Relaxed structures: amorphous Ta62Ba30Sr8 oxide

A learned potential made each cell by melting and quenching, and DFT then relaxed it at 0 K.

A cell of the glass, with its volume free (Ba10O68Sr3Ta22), relaxed in r2SCAN+rVV10:
103
Lattice="11.8644 0 0 0 11.8644 0 0 0 11.8644" pbc="T T T"
Ta 3.526 8.09 0.19
Ta 6.655 9.935 0.302
O 7.586 8.393 0.411
O 11.684 3.348 0.483
Ta 9.874 4.037 0.509
Ba 10.278 7.973 0.461
O 7.855 11.5 0.472
O 1.615 7.363 0.705
Ta 11.634 11.853 0.814
O 8.668 2.894 1.183
O 2.824 9.678 1.261
O 11.195 10.19 1.297
O 2.004 4.658 1.587
Ba 6.633 6.236 1.607
O 1.561 0.335 1.724
O 3.929 6.95 1.65
O 9.929 5.197 2.093
O 10.928 1.08 2.169
O 6.41 10.156 2.237
O 6.416 1.865 2.404
O 4.284 0.145 2.488
Ta 2.058 6.493 2.452
Ta 2.754 11.033 2.533
Sr 8.612 0.739 2.681
Ba 0.669 2.895 3.131
O 0.243 6.395 3.068
O 9.71 7.887 3.165
O 3.703 2.684 3.462
O 2.311 8.131 3.501
O 6.268 8.019 3.596
Ta 5.292 1.414 3.783
Ta 10.32 5.976 3.826
O 2.893 5.425 3.851
O 8.743 10.346 3.944
Ta 6.822 9.928 4.073
O 5.587 5.547 4.237
O 6.595 11.845 4.265
O 8.335 5.712 4.423
O 2.568 10.59 4.372
Ta 4.221 4.189 4.521
O 11.668 9.549 4.674
O 1.284 1.232 4.825
O 10.953 4.521 4.769
Ta 9.846 8.905 4.784
O 5.8 2.938 4.867
Ta 6.893 6.813 4.96
Ta 1.528 8.858 5.04
O 4.29 0.556 5.362
O 7.874 8.541 5.393
O 5.321 9.823 5.397
O 10.337 7.165 5.506
O 1.231 7.264 5.845
O 9.203 1.278 5.907
O 3.586 4.227 6.218
Ta 3.984 10.861 6.289
Ba 7.745 3.404 6.5
Ta 1.133 1.062 6.598
O 2.652 9.405 6.572
O 9.792 9.866 6.631
O 6.34 6.729 6.709
Sr 11.706 5.468 6.903
Ba 3.633 6.816 6.972
Ta 9.466 11.725 7.029
O 11.556 11.823 7.058
O 2.601 0.196 7.431
O 0.946 2.708 7.447
O 5.957 1.814 7.573
O 7.675 11.334 7.591
O 4.957 10.838 7.94
O 9.531 5.117 8.086
Ba 7.623 8.736 8.182
O 1.535 6.329 8.428
Ba 3.646 2.937 8.468
Ta 6.192 0.409 8.682
O 4.532 5.319 8.808
O 9.872 0.252 8.865
Sr 11.584 10.152 9.112
O 7.032 4.091 9.363
Ba 11.551 2.074 9.747
Ta 8.623 4.994 9.683
O 7.398 6.597 9.694
O 7.636 1.118 9.788
O 4.894 0.966 9.96
O 11.644 7.995 10.027
Ta 5.701 5.723 10.142
Ta 1.281 6.909 10.13
O 9.452 9.853 10.172
O 6.884 10.525 10.237
O 2.586 8.411 10.344
Ba 3.11 11.14 10.313
O 9.574 3.485 10.47
Ta 8.75 11.548 10.529
O 2.107 2.85 10.708
O 0.151 5.395 10.812
O 2.704 5.661 10.945
O 0.682 11.694 10.885
O 5.001 7.248 11.032
O 10.113 0.57 11.514
Ta 1.545 4.328 11.649
O 8.993 5.629 11.56
O 5.669 4.661 11.655
Ba 6.359 2.244 11.795
O 4.811 9.63 11.803

A cell of the glass, with its volume free (Ba10O63Sr3Ta20), relaxed in r2SCAN+rVV10:
96
Lattice="11.5047 0 0 0 11.5047 0 0 0 11.5047" pbc="T T T"
Ba 1.979 0.684 0.118
O 9.996 8.574 0.402
O 10.375 2.714 0.736
O 1.43 4.526 0.69
O 10.062 5.498 0.76
O 6.031 1.014 0.898
O 7.422 7.098 0.928
O 6.987 3.704 0.975
O 3.403 2.625 1.102
Ta 5.349 2.697 1.055
Ta 8.021 5.385 1.17
O 4.411 5.167 1.436
Ba 2.347 6.962 1.415
Ta 7.577 11.056 1.428
Ta 4.471 10.001 1.49
O 0.506 9.6 1.597
O 8.334 0.972 2.221
Ta 1.951 3.405 2.23
O 4.227 8.386 2.287
O 8.629 9.68 2.292
O 3.413 11.269 2.346
O 1.13 1.77 2.403
O 0.108 7.126 2.541
Ta 10.334 8.718 2.525
O 6.033 10.461 2.6
O 9.032 4.556 2.795
O 6.751 5.527 2.816
O 0.305 4.288 2.867
O 5.387 2.925 3.006
Sr 10.027 2.32 3.1
Ta 5.046 4.877 3.168
Ta 10.528 5.637 3.197
O 9.305 7.266 3.38
O 3.047 4.004 3.614
Ba 6.689 8.041 3.584
Ba 1.224 11.167 3.928
O 10.761 9.511 4.119
Sr 4.96 0.589 4.23
O 4.543 6.053 4.512
O 0.003 2.499 5.015
O 10.806 5.37 5.032
O 3.287 10.486 5.511
O 7.385 6.674 5.681
O 6.874 0.796 5.781
O 3.368 1.608 5.832
O 6.304 3.805 5.812
O 9.066 2.839 5.958
O 6.112 9.67 6.045
Sr 3.541 4.045 6.058
Ba 9.818 7.681 6.173
Ta 10.982 3.704 6.261
O 0.954 11.424 6.603
Ta 7.439 2.396 6.737
Ba 3.856 8.211 6.729
Ta 6.639 5.474 6.824
Ta 2.738 0.172 6.871
O 1.256 4.342 6.92
Ta 7.093 10.788 7.12
O 8.704 9.909 7.244
O 9.78 5.017 7.316
O 4.914 5.825 7.343
O 1.132 7.41 7.559
O 5.477 2.077 7.816
O 11.292 2.605 7.875
O 8.055 1.104 8.036
O 7.483 3.942 8.085
Ba 10.594 0.032 8.301
O 3.452 10.48 8.293
O 2.467 1.679 8.445
O 7.399 6.456 8.389
Ta 1.369 3.447 8.706
O 6.267 10.479 8.806
O 3.296 3.953 8.914
Ta 8.848 5.206 8.974
Ta 4.309 2.236 9.19
Ta 0.376 7.123 9.166
O 9.975 6.731 9.265
O 11.028 8.952 9.3
O 4.68 8.259 9.403
O 0.753 5.212 9.558
O 9.921 3.893 9.89
Ta 4.61 10.052 9.852
Ba 5.183 5.781 10.137
O 4.312 0.629 10.158
Ba 7.984 8.594 10.222
O 0.837 2.743 10.38
Ba 8.168 2.037 10.629
O 5.291 3.143 10.577
O 7.834 5.217 10.691
O 1.281 7.836 10.733
O 11.411 11.127 10.729
Ta 0.01 9.352 11.192
O 8.338 11.049 11.238
Ta 11.16 4.089 11.387
O 3.304 9.876 11.36
O 5.842 9.944 11.503

A cell of the glass, with its volume free (Ba11O68Sr2Ta22), relaxed in r2SCAN+rVV10:
103
Lattice="11.7166 0 0 0 11.7166 0 0 0 11.7166" pbc="T T T"
Ba 0.228 3.388 0.099
O 1.523 9.588 0.125
Ba 9.049 6.202 0.206
O 6.69 7.476 0.374
O 6.861 4.634 0.531
O 7.401 10.194 0.509
Ta 1.234 7.651 0.677
Ta 1.579 11.422 0.874
O 7.524 1.427 1.21
O 0.416 6.061 1.165
O 9.277 3.685 1.367
O 3.12 7.535 1.42
Ba 5.104 0.326 1.488
Ba 9.574 11.455 1.511
Ta 7.187 3.143 1.709
Ta 6.987 8.687 1.727
O 1.482 1.535 1.771
O 5.073 9.063 1.852
O 5.396 3.011 1.966
O 8.907 8.315 2.011
O 2.935 10.707 2.065
Ba 4.878 5.656 2.389
O 0.192 10.753 2.453
O 2.652 4.396 2.602
O 1.248 8.317 2.653
O 0.055 3.611 2.788
Ta 3.348 8.861 2.9
Ta 9.983 3.821 3.145
O 7.061 10.328 3.093
Ta 2.074 2.757 3.17
O 9.683 5.832 3.166
O 7.019 7.334 3.249
O 9.546 1.717 3.508
O 3.635 1.719 3.625
O 7.805 3.566 3.594
Sr 0.976 5.981 3.656
Ta 8.85 7.535 3.881
O 6.179 1.346 4.049
O 3.901 7.532 4.043
Ta 0.317 9.696 4.029
O 10.224 8.86 4.076
O 4.666 10.111 4.2
O 2.279 9.777 4.467
Ta 7.958 1.545 4.577
O 1.52 2.982 4.882
Ta 6.597 10.17 4.886
O 9.954 3.889 5.06
O 7.839 8.794 5.211
Ta 4.509 1.3 5.288
O 6.389 5.037 5.281
O 11.677 11.009 5.276
O 8.054 11.516 5.277
O 0.469 8.077 5.368
Ta 8.103 4.552 5.585
O 8.902 6.366 5.598
O 2.237 6.015 5.705
O 2.981 0.225 5.912
Ta 3.614 10.114 5.916
O 5.547 11.52 6.042
O 7.857 2.561 6.117
Ba 0.094 1.652 6.336
O 5.416 9.076 6.359
O 4.53 2.565 6.54
Ba 4.663 6.336 6.595
Ba 9.733 10.123 6.704
Ta 1.322 7.171 6.784
O 2.646 8.741 6.843
O 11.476 5.86 6.942
O 8.605 4.624 7.449
Ta 9.811 6.114 7.679
O 9.436 7.929 7.878
O 9.962 0.709 7.955
O 4.018 10.694 7.979
O 2.492 6.34 8.249
Ta 5.548 9.62 8.297
O 7.429 10.112 8.326
O 0.396 8.051 8.45
O 0.887 0.799 8.827
Ba 8.116 2.385 8.872
O 5.026 7.976 8.879
O 4.553 4.714 8.964
Ba 3.521 1.909 9.099
Ba 1.89 10.033 9.314
O 10.877 10.181 9.366
O 10.271 6.163 9.502
Ta 10.905 0.585 9.624
Ta 10.615 8.304 9.599
O 7.394 5.106 9.667
Ta 3 5.532 9.847
O 10.399 2.322 10.105
O 2.066 3.985 10.121
O 5.738 10.278 10.189
O 5.84 2.685 10.321
Ta 7.746 10.228 10.319
O 8.823 0 10.389
O 8.771 8.668 10.364
Ta 5.895 4.538 10.476
O 2.198 7.074 10.798
O 2.81 0.293 11.302
O 4.434 5.676 11.27
O 11.247 8.011 11.333
Sr 4.529 8.208 11.291
O 11.635 0.196 11.512

A cell of the glass, with its volume free (Ba10O68Sr3Ta22), relaxed in r2SCAN+rVV10:
103
Lattice="11.7435 0 0 0 11.7435 0 0 0 11.7435" pbc="T T T"
O 3.927 3.873 0.048
O 5.546 1.524 0.091
O 7.047 4.901 0.155
O 0.649 10.123 0.321
Ba 11.087 5.134 0.434
O 11.27 2.312 0.534
Ta 8.698 10.285 0.521
O 0.59 7.469 0.637
O 9.56 0.113 0.802
O 5.196 7.791 0.789
Ba 5.118 10.78 1.135
Ba 1.483 0.632 1.179
O 8.264 2.487 1.173
O 9.868 8.84 1.389
Ba 7.564 6.967 1.632
Ta 11.736 8.936 1.555
Ta 9.911 1.984 1.751
Ba 5.868 3.282 1.929
Ba 3.022 7.046 1.959
O 1.539 4.871 2.1
O 7.584 9.859 2.089
O 2.93 9.906 2.356
O 3.931 1.092 2.649
O 10.304 3.523 2.809
O 0.264 10.732 2.982
O 5.331 5.804 3.177
O 0.865 8.269 3.236
O 10.082 0.773 3.262
O 1.508 2.331 3.409
O 8.904 5.791 3.611
Ta 1.595 4.295 3.804
Ta 1.933 9.813 3.897
O 5.987 10.979 3.854
O 3.767 3.589 4.008
Ta 7.634 9.708 4.086
Ta 3.191 1.674 4.169
O 9.544 9.764 4.228
O 7.199 7.994 4.269
Ta 9.707 4.43 4.479
Ta 10.745 11.256 4.475
O 11.695 4.917 4.575
O 2.594 5.793 4.555
O 8.184 3.09 4.672
Ta 4.548 5.445 4.774
O 2.455 11.566 4.844
O 2.85 8.735 5.1
O 0.393 9.976 5.417
O 0.225 0.754 5.452
O 4.507 1.293 5.549
O 10.466 2.709 5.617
O 1.942 3.257 5.748
Ta 5.728 11.463 5.651
O 9.44 0.229 5.764
O 4.752 7.067 5.845
O 5.764 4.594 5.88
O 7.314 10.316 5.89
Ta 8.632 1.895 6.083
Ba 0.251 7.195 6.083
O 9.497 5.158 6.295
O 6.885 1.128 6.427
Sr 7.354 6.614 6.441
Ta 0.453 2.46 6.451
O 4.762 10.22 6.588
Ta 1.313 11.206 6.73
Ta 3.713 8.338 6.945
Sr 5.204 2.842 7.41
O 2.312 7.321 7.543
O 1.444 1.232 7.606
O 2.422 9.982 7.562
O 8.769 2.785 7.726
O 11.467 10.963 7.653
O 11.563 3.579 7.844
O 8.33 8.111 8.179
Ta 9.796 4.478 8.333
O 4.78 8.167 8.471
O 10.603 6.232 8.55
O 8.005 5.292 8.672
O 8.788 11.558 8.674
Ba 6.537 10.162 8.839
O 11.101 8.814 8.994
O 5.161 0.973 9.072
O 3.46 3.442 9.17
Ta 10.339 10.748 9.192
Ta 9.599 7.666 9.457
O 6.129 3.451 9.725
O 4.898 5.757 9.727
Sr 0.66 2.362 9.916
O 9.964 3.764 10.012
Ba 1.722 8.884 10.038
Ta 6.723 5.234 10.13
O 11.193 0.238 10.184
Ba 8.029 1.708 10.389
Ta 4.437 2.014 10.421
Ta 3.157 4.854 10.446
O 6.741 7.289 10.371
O 9.364 9.528 10.549
O 1.336 4.638 10.589
O 4.383 9.514 10.629
Ta 4.884 7.72 10.686
O 2.799 1.23 10.839
O 3.117 6.831 10.971
O 9.341 6.756 11.045
O 7.215 10.857 11.327

A cell of the glass, with its volume free (Ba10O63Sr3Ta20), relaxed in r2SCAN+rVV10:
96
Lattice="11.5098 0 0 0 11.5098 0 0 0 11.5098" pbc="T T T"
Ba 8.099 4.738 0.287
O 9.06 10.644 0.422
O 10.911 4.11 0.517
O 11.413 9.394 0.47
Ba 0.415 6.638 0.723
O 9.168 7.678 0.789
O 1.579 1.948 0.869
O 3.738 3.93 1.007
Ta 4.141 5.891 1.009
O 4.91 7.704 1.354
Ta 10.754 10.897 1.368
O 4.737 10.497 1.78
O 7.313 8.914 2.131
O 1.108 11.041 2.297
O 10.705 1.128 2.446
O 7.098 0.699 2.518
O 5.686 5.366 2.482
O 8.834 3.543 2.578
O 2.806 6.116 2.586
Ta 5.497 9.055 2.588
Ta 1.473 1.391 2.673
Ta 9.12 8.169 2.723
O 9.852 10.039 2.84
Ba 5.392 2.746 2.863
O 10.791 7.398 2.921
O 3.267 1.279 2.98
O 0.526 3.105 3.139
O 8.2 6.524 3.333
Ta 10.009 2.588 3.518
Ta 6.572 5.824 4.062
O 4.449 8.508 4.103
Ta 7.304 0.262 4.266
Ta 2.858 5.712 4.399
O 6.505 10.02 4.353
O 9.013 1.274 4.538
O 3.039 3.777 4.698
O 8.936 8.614 4.713
O 1.275 1.338 4.798
O 6.946 4.223 4.752
O 1.047 5.247 4.785
Sr 3.802 11.245 4.773
O 5.896 1.183 4.948
O 4.739 5.879 4.985
Ta 1.166 3.286 5.165
O 10.642 3.449 5.165
Ba 10.917 10.834 5.221
Ba 10.495 6.538 5.401
O 6.584 7.349 5.466
O 2.691 7.106 5.699
Ta 4.555 7.782 6.072
Ta 7.707 8.887 6.129
O 8.139 10.828 6.264
O 3.66 9.447 6.596
O 0.011 9.016 6.757
O 1.217 3.376 7.014
O 8.803 5.29 6.99
O 5.978 9.098 7.125
O 3.904 0.522 7.172
Ba 6.226 4.431 7.357
O 8.734 8.089 7.421
O 10.187 0.613 7.521
O 7.842 2.32 7.478
Sr 10.138 3.29 7.544
O 4.592 6.736 7.612
Ta 8.147 0.593 7.877
O 11.18 6.513 7.917
Ta 4.742 10.549 7.878
O 6.409 11.444 8.357
Sr 2.57 1.972 8.539
Ta 11.377 8.358 8.467
Ba 2.271 5.758 8.611
Ta 9.093 6.137 8.637
O 4.331 3.77 9.083
O 1.177 11.469 9.064
Ta 10.914 0.342 9.346
O 7.36 6.133 9.283
O 1.474 8.214 9.279
O 11.221 2.28 9.427
O 10.374 9.906 9.434
O 8.774 0.615 9.639
O 9.634 4.658 9.572
O 4.255 10.079 9.573
O 10.028 7.519 9.866
Ba 5.462 7.658 9.931
O 1.72 3.804 10.33
O 7.518 9.156 10.293
O 3.902 1.519 10.698
Ta 4.584 3.248 10.89
Ta 9.205 9.02 10.899
Ta 0.393 2.864 11.164
O 5.413 5.352 11.218
O 11.151 0.656 11.324
O 2.922 6.524 11.284
Ba 6.617 0.108 11.373
O 6.299 2.748 11.428
Ba 2.509 10.692 11.355

A cell of the glass, with its volume free (Ba11O68Sr2Ta22), relaxed in r2SCAN+rVV10:
103
Lattice="11.8473 0 0 0 11.8473 0 0 0 11.8473" pbc="T T T"
O 6.891 6.352 0.201
O 0.077 4.514 0.403
O 7.191 3.699 0.72
Ba 9.903 10.554 0.699
O 8.687 1.177 0.777
O 4.689 9.922 0.805
Ta 8.186 5.31 0.945
Ta 6.975 1.816 1.112
O 0.447 0.63 1.199
O 9.887 6.535 1.173
O 3.402 0.283 1.298
Ba 2.075 8.166 1.362
O 6.072 0.072 1.495
O 2.496 4.871 1.644
O 9.59 3.921 1.923
O 5.191 2.609 2.105
Ba 5.057 5.275 2.065
Ta 11.178 4.927 2.173
O 11.485 9.25 2.403
O 0.227 6.63 2.633
Ta 4.448 10.978 2.608
O 7.683 5.782 2.696
Ba 2.356 2.18 2.828
O 8.709 8.549 2.775
O 7.426 1.746 3.09
O 4.139 7.46 3.123
Ta 10.521 7.834 3.11
O 2.937 10.132 3.184
O 0.197 3.777 3.286
O 6.027 10.001 3.338
Ba 10.033 1.678 3.557
O 10.06 5.83 3.784
O 8.925 11.153 3.82
O 4.61 0.594 3.905
Ta 5.817 2.331 3.911
Ta 7.782 9.749 3.929
O 6.603 4.083 4.165
O 4.069 3.372 4.431
Ta 8.337 4.954 4.403
Ba 0.854 10.329 4.704
Ta 3.655 7.64 4.863
O 1.848 8.002 4.892
O 10.792 8.258 4.87
O 1.211 1.252 5.032
O 9.221 3.508 5.032
Sr 0.673 5.793 5.01
O 3.188 5.778 5.28
O 7.644 9.003 5.625
O 4.204 9.295 5.699
O 6.086 1.802 5.765
O 7.885 6.052 5.849
Ta 3.667 4.122 6.108
O 5.312 7.171 6.142
O 1.636 3.694 6.306
O 6.138 10.949 6.314
Ta 4.987 0.566 6.668
O 5.391 4.567 6.741
Ta 1.785 1.452 6.793
Ta 5.829 9.08 6.755
O 3.709 2.283 6.896
O 3.074 11.798 6.869
O 0.365 5.89 7.328
Ta 6.541 6.036 7.289
Ba 9.785 8.289 7.348
O 0.425 0.249 7.423
O 9.606 11.049 7.777
O 7.104 7.812 7.856
O 3.077 4.981 8.001
Ta 1.033 4.424 8.182
O 7.863 5.003 8.228
O 5.561 0.824 8.357
O 5.047 9.392 8.367
O 1.549 2.5 8.468
O 11.11 3.877 8.811
O 11.725 9.558 8.812
Ta 11.13 11.286 8.815
O 5.395 6.05 8.993
Ba 2.527 9.872 9.082
Sr 7.872 0.488 9.218
O 10.082 6.435 9.229
Ta 9.346 4.483 9.261
O 8.775 2.778 9.647
Ta 3.639 5.92 9.64
Ba 4.098 2.419 9.655
O 1.642 5.116 9.986
O 0.8 0.302 10.178
O 3.312 7.607 10.199
O 10.031 11.78 10.305
Ba 6.472 8.242 10.429
O 3.597 0.008 10.57
O 6.545 10.749 10.601
O 9.261 8.522 11.02
O 9.351 5.026 11.113
Ta 10.323 7.023 11.062
O 3.878 4.833 11.175
O 5.97 1.482 11.287
Ba 10.8 2.176 11.331
O 0.178 7.482 11.368
Ta 5.195 11.475 11.606
O 2.12 2.518 11.733
Ta 1.788 0.099 11.808
Ta 1.96 4.336 11.833
O 1.669 10.15 11.765
